Relaxed structures: Fm-3m Li2Te(111) on P63/mmc WSe2(0001)

7 cells of Li2Te(111) on 13 of WSe2(0001), with [3-1-2] along [7-5-20]; the film is strained by −1.9% and −1.9% in the plane and +0.9% along its normal. The learned potential PET-MAD placed the film on the substrate, for up to three pairs of terminations. DFT then relaxed up to 6 Å on each side of the interface, with the rest of the substrate held and the rest of the film rigid, and the same atoms of each slab alone.

The interface (70 Li, 104 Se, 35 Te and 52 W atoms), relaxed in r2SCAN+rVV10:
261
Lattice="-3.2993 11.4292 0 -8.2483 -8.5719 0 0 0 56" pbc="T T F"
Se -8.242 -4.769 6.725
Se -4.942 -4.769 6.725
Se -9.892 -1.912 6.725
Se -6.592 -1.912 6.725
Se -3.293 -1.912 6.725
Se -8.242 0.946 6.725
Se -4.942 0.946 6.725
Se -1.643 0.946 6.725
Se -9.892 3.803 6.725
Se -6.592 3.803 6.725
Se -3.293 3.803 6.725
Se -4.942 6.66 6.725
Se -3.293 9.518 6.725
W -8.245 -6.674 8.388
W -6.595 -3.817 8.388
W -8.245 -0.959 8.388
W -4.945 -0.959 8.388
W -1.646 -0.959 8.388
W -9.894 1.898 8.388
W -6.595 1.898 8.388
W -3.296 1.898 8.388
W -8.245 4.755 8.388
W -4.945 4.755 8.388
W -1.646 4.755 8.388
W -6.595 7.613 8.388
W -3.296 7.613 8.388
Se -8.245 -4.769 10.049
Se -4.945 -4.769 10.049
Se -9.894 -1.912 10.049
Se -6.595 -1.912 10.049
Se -3.296 -1.912 10.049
Se -8.245 0.945 10.049
Se -4.945 0.945 10.049
Se -1.646 0.945 10.049
Se -9.894 3.803 10.049
Se -6.595 3.803 10.049
Se -3.296 3.803 10.049
Se -4.945 6.66 10.049
Se -3.296 9.517 10.049
Se -8.248 -6.667 13.365
Se -6.599 -3.81 13.365
Se -8.248 -0.952 13.365
Se -4.949 -0.952 13.365
Se -1.65 -0.952 13.365
Se -9.898 1.905 13.365
Se -6.599 1.905 13.365
Se -3.299 1.905 13.365
Se -8.248 4.762 13.365
Se -4.949 4.762 13.365
Se -1.65 4.762 13.365
Se -6.599 7.619 13.365
Se -3.299 7.619 13.365
W -8.248 -4.762 15.031
W -4.949 -4.762 15.031
W -9.898 -1.905 15.031
W -6.599 -1.905 15.031
W -3.299 -1.905 15.031
W -8.248 0.952 15.031
W -4.949 0.952 15.031
W -1.65 0.952 15.031
W -9.898 3.81 15.031
W -6.599 3.81 15.031
W -3.299 3.81 15.031
W -4.949 6.667 15.031
W -3.299 9.524 15.031
Se -8.248 -6.667 16.697
Se -6.599 -3.81 16.697
Se -8.248 -0.952 16.697
Se -4.949 -0.952 16.697
Se -1.65 -0.952 16.697
Se -9.898 1.905 16.697
Se -6.599 1.905 16.697
Se -3.299 1.905 16.697
Se -8.248 4.762 16.697
Se -4.949 4.762 16.697
Se -1.65 4.762 16.697
Se -6.599 7.619 16.697
Se -3.299 7.619 16.697
Se -8.248 -4.762 19.906
Se -4.949 -4.762 19.906
Se -9.898 -1.905 19.906
Se -6.599 -1.905 19.906
Se -3.299 -1.905 19.906
Se -8.248 0.952 19.906
Se -4.949 0.952 19.906
Se -1.65 0.952 19.906
Se -9.898 3.81 19.906
Se -6.599 3.81 19.906
Se -3.299 3.81 19.906
Se -4.949 6.667 19.906
Se -3.299 9.524 19.906
W -8.248 -6.667 21.573
W -6.599 -3.81 21.573
W -8.248 -0.952 21.573
W -4.949 -0.952 21.573
W -1.65 -0.952 21.573
W -9.898 1.905 21.573
W -6.599 1.905 21.573
W -3.299 1.905 21.573
W -8.248 4.762 21.573
W -4.949 4.762 21.573
W -1.65 4.762 21.573
W -6.599 7.619 21.573
W -3.299 7.619 21.573
Se -8.248 -4.762 23.239
Se -4.949 -4.762 23.239
Se -9.898 -1.905 23.239
Se -6.599 -1.905 23.239
Se -3.299 -1.905 23.239
Se -8.248 0.952 23.239
Se -4.949 0.952 23.239
Se -1.65 0.952 23.239
Se -9.898 3.81 23.239
Se -6.599 3.81 23.239
Se -3.299 3.81 23.239
Se -4.949 6.667 23.239
Se -3.299 9.524 23.239
Se -8.265 4.765 26.445
Se -8.28 -6.659 26.481
Se -6.623 -3.795 26.483
Se -8.269 -0.958 26.514
Se -4.964 -0.952 26.504
Se -1.666 -0.949 26.504
Se -9.921 1.894 26.482
Se -6.612 1.89 26.478
Se -3.316 1.905 26.503
Se -4.95 4.765 26.48
Se -1.669 4.772 26.514
Se -6.602 7.632 26.479
Se -3.306 7.621 26.513
W -4.962 -4.763 28.119
W -9.913 3.816 28.119
W -6.619 3.81 28.117
W -8.258 -4.763 28.159
W -9.915 -1.903 28.192
W -6.608 -1.904 28.172
W -3.314 -1.904 28.167
W -8.266 0.962 28.156
W -4.967 0.954 28.167
W -1.665 0.956 28.168
W -3.321 3.807 28.17
W -4.971 6.665 28.155
W -3.318 9.533 28.171
Se -8.245 -6.67 29.815
Se -6.594 -3.824 29.815
Se -4.961 -0.951 29.843
Se -8.255 -0.937 29.839
Se -1.668 -0.946 29.843
Se -9.91 1.932 29.813
Se -6.622 1.926 29.811
Se -3.32 1.903 29.843
Se -1.662 4.749 29.839
Se -8.264 4.764 29.772
Se -4.99 4.755 29.811
Se -6.627 7.606 29.812
Se -3.333 7.624 29.839
Li -5.254 -4.066 32.702
Li -7.844 -0.419 32.662
Li -3.356 0.006 32.67
Li -10.428 3.258 32.704
Li -5.934 3.685 32.707
Li -1.477 4.107 32.661
Li -4.04 7.76 32.662
Te -7.606 -2.984 33.502
Te -3.114 -2.573 33.484
Te -10.187 0.677 33.503
Te -5.709 1.086 33.486
Te -1.242 1.505 33.484
Te -8.305 4.769 33.509
Te -3.818 5.183 33.503
Li -7.373 -5.571 34.49
Li -9.953 -1.899 34.508
Li -5.474 -1.49 34.49
Li -8.063 2.173 34.49
Li -3.589 2.589 34.49
Li -6.176 6.275 34.489
Li -4.3 10.348 34.489
Li -7.599 -2.987 36.317
Li -3.119 -2.576 36.308
Li -10.19 0.684 36.318
Li -5.71 1.091 36.309
Li -1.239 1.501 36.308
Li -8.305 4.768 36.319
Li -3.825 5.177 36.318
Te -7.365 -5.574 37.293
Te -9.954 -1.899 37.302
Te -5.476 -1.492 37.293
Te -8.067 2.181 37.293
Te -3.592 2.59 37.292
Te -6.184 6.267 37.292
Te -4.298 10.347 37.292
Li -5.241 -4.077 38.247
Li -7.834 -0.403 38.247
Li -3.356 0.005 38.247
Li -10.426 3.271 38.247
Li -5.948 3.679 38.247
Li -1.471 4.087 38.247
Li -4.063 7.761 38.247
Li -7.362 -5.573 40.101
Li -9.954 -1.9 40.101
Li -5.477 -1.492 40.101
Li -8.069 2.182 40.101
Li -3.591 2.59 40.101
Li -6.184 6.264 40.101
Li -4.298 10.346 40.101
Te -5.241 -4.077 41.063
Te -7.833 -0.403 41.063
Te -3.356 0.005 41.063
Te -10.426 3.27 41.063
Te -5.948 3.678 41.063
Te -1.47 4.087 41.063
Te -4.063 7.76 41.063
Li -7.598 -2.988 42.026
Li -3.12 -2.58 42.026
Li -10.19 0.686 42.026
Li -5.713 1.094 42.026
Li -1.235 1.502 42.026
Li -8.305 4.767 42.026
Li -3.827 5.176 42.026
Li -5.241 -4.077 43.88
Li -7.833 -0.403 43.88
Li -3.356 0.005 43.88
Li -10.426 3.271 43.88
Li -5.948 3.679 43.88
Li -1.47 4.087 43.88
Li -4.063 7.761 43.88
Te -7.598 -2.988 44.842
Te -3.12 -2.58 44.842
Te -10.19 0.685 44.842
Te -5.712 1.093 44.842
Te -1.235 1.502 44.842
Te -8.305 4.767 44.842
Te -3.827 5.175 44.842
Li -7.362 -5.574 45.803
Li -9.954 -1.9 45.803
Li -5.477 -1.492 45.803
Li -8.069 2.182 45.803
Li -3.591 2.59 45.803
Li -6.184 6.264 45.803
Li -4.298 10.345 45.803
Li -7.598 -2.98 47.627
Li -3.12 -2.571 47.627
Li -10.191 0.694 47.627
Li -5.713 1.102 47.627
Li -1.235 1.51 47.627
Li -8.305 4.776 47.627
Li -3.827 5.184 47.627
Te -7.362 -5.568 48.62
Te -9.954 -1.894 48.62
Te -5.476 -1.486 48.62
Te -8.069 2.188 48.62
Te -3.591 2.596 48.62
Te -6.183 6.27 48.62
Te -4.298 10.352 48.62
Li -5.241 -4.069 49.337
Li -7.833 -0.395 49.337
Li -3.355 0.013 49.337
Li -10.425 3.279 49.337
Li -5.948 3.687 49.337
Li -1.47 4.095 49.337
Li -4.062 7.769 49.337

The strained slab of Fm-3m Li2Te(111) alone (70 Li and 35 Te atoms), relaxed in r2SCAN+rVV10:
105
Lattice="-3.2993 11.4292 0 -8.2483 -8.5719 0 0 0 30.24" pbc="T T F"
Li -5.237 -4.075 6.861
Li -7.83 -0.402 6.861
Li -3.352 0.007 6.861
Li -10.422 3.272 6.861
Li -5.944 3.68 6.861
Li -1.467 4.088 6.861
Li -4.059 7.762 6.861
Te -7.596 -2.988 7.579
Te -3.118 -2.58 7.579
Te -10.188 0.686 7.579
Te -5.711 1.094 7.579
Te -1.233 1.502 7.579
Te -8.303 4.767 7.579
Te -3.825 5.176 7.579
Li -7.361 -5.573 8.572
Li -9.953 -1.9 8.572
Li -5.475 -1.491 8.572
Li -8.068 2.182 8.572
Li -3.59 2.59 8.572
Li -6.182 6.264 8.572
Li -4.297 10.346 8.572
Li -7.599 -2.99 10.391
Li -3.121 -2.581 10.391
Li -10.191 0.684 10.391
Li -5.714 1.092 10.391
Li -1.236 1.5 10.391
Li -8.306 4.766 10.391
Li -3.828 5.174 10.391
Te -7.365 -5.576 11.359
Te -9.958 -1.902 11.359
Te -5.48 -1.494 11.359
Te -8.072 2.18 11.359
Te -3.595 2.588 11.359
Te -6.187 6.262 11.359
Te -4.302 10.344 11.359
Li -5.245 -4.078 12.289
Li -7.837 -0.405 12.289
Li -3.36 0.004 12.289
Li -10.43 3.269 12.289
Li -5.952 3.677 12.289
Li -1.474 4.085 12.289
Li -4.067 7.759 12.289
Li -7.366 -5.575 14.143
Li -9.958 -1.902 14.143
Li -5.48 -1.493 14.143
Li -8.073 2.18 14.143
Li -3.595 2.588 14.143
Li -6.187 6.262 14.143
Li -4.302 10.344 14.143
Te -5.245 -4.079 15.105
Te -7.837 -0.405 15.105
Te -3.359 0.003 15.105
Te -10.429 3.269 15.105
Te -5.952 3.677 15.105
Te -1.474 4.085 15.105
Te -4.066 7.759 15.105
Li -7.602 -2.99 16.067
Li -3.124 -2.582 16.067
Li -10.194 0.684 16.067
Li -5.716 1.092 16.067
Li -1.239 1.5 16.067
Li -8.309 4.766 16.067
Li -3.831 5.174 16.067
Li -5.245 -4.079 17.921
Li -7.837 -0.405 17.921
Li -3.359 0.003 17.921
Li -10.429 3.269 17.921
Li -5.952 3.677 17.921
Li -1.474 4.085 17.921
Li -4.066 7.759 17.921
Te -7.601 -2.99 18.883
Te -3.124 -2.582 18.883
Te -10.194 0.683 18.883
Te -5.716 1.092 18.883
Te -1.238 1.5 18.883
Te -8.308 4.765 18.883
Te -3.831 5.173 18.883
Li -7.366 -5.575 19.844
Li -9.958 -1.902 19.844
Li -5.48 -1.494 19.844
Li -8.073 2.18 19.844
Li -3.595 2.588 19.844
Li -6.187 6.262 19.844
Li -4.302 10.344 19.844
Li -7.602 -2.981 21.668
Li -3.124 -2.573 21.668
Li -10.194 0.692 21.668
Li -5.716 1.1 21.668
Li -1.239 1.509 21.668
Li -8.309 4.774 21.668
Li -3.831 5.182 21.668
Te -7.365 -5.569 22.661
Te -9.957 -1.896 22.661
Te -5.48 -1.488 22.661
Te -8.072 2.186 22.661
Te -3.595 2.594 22.661
Te -6.187 6.268 22.661
Te -4.302 10.35 22.661
Li -5.244 -4.07 23.379
Li -7.837 -0.397 23.379
Li -3.359 0.012 23.379
Li -10.429 3.277 23.379
Li -5.951 3.685 23.379
Li -1.474 4.093 23.379
Li -4.066 7.767 23.379
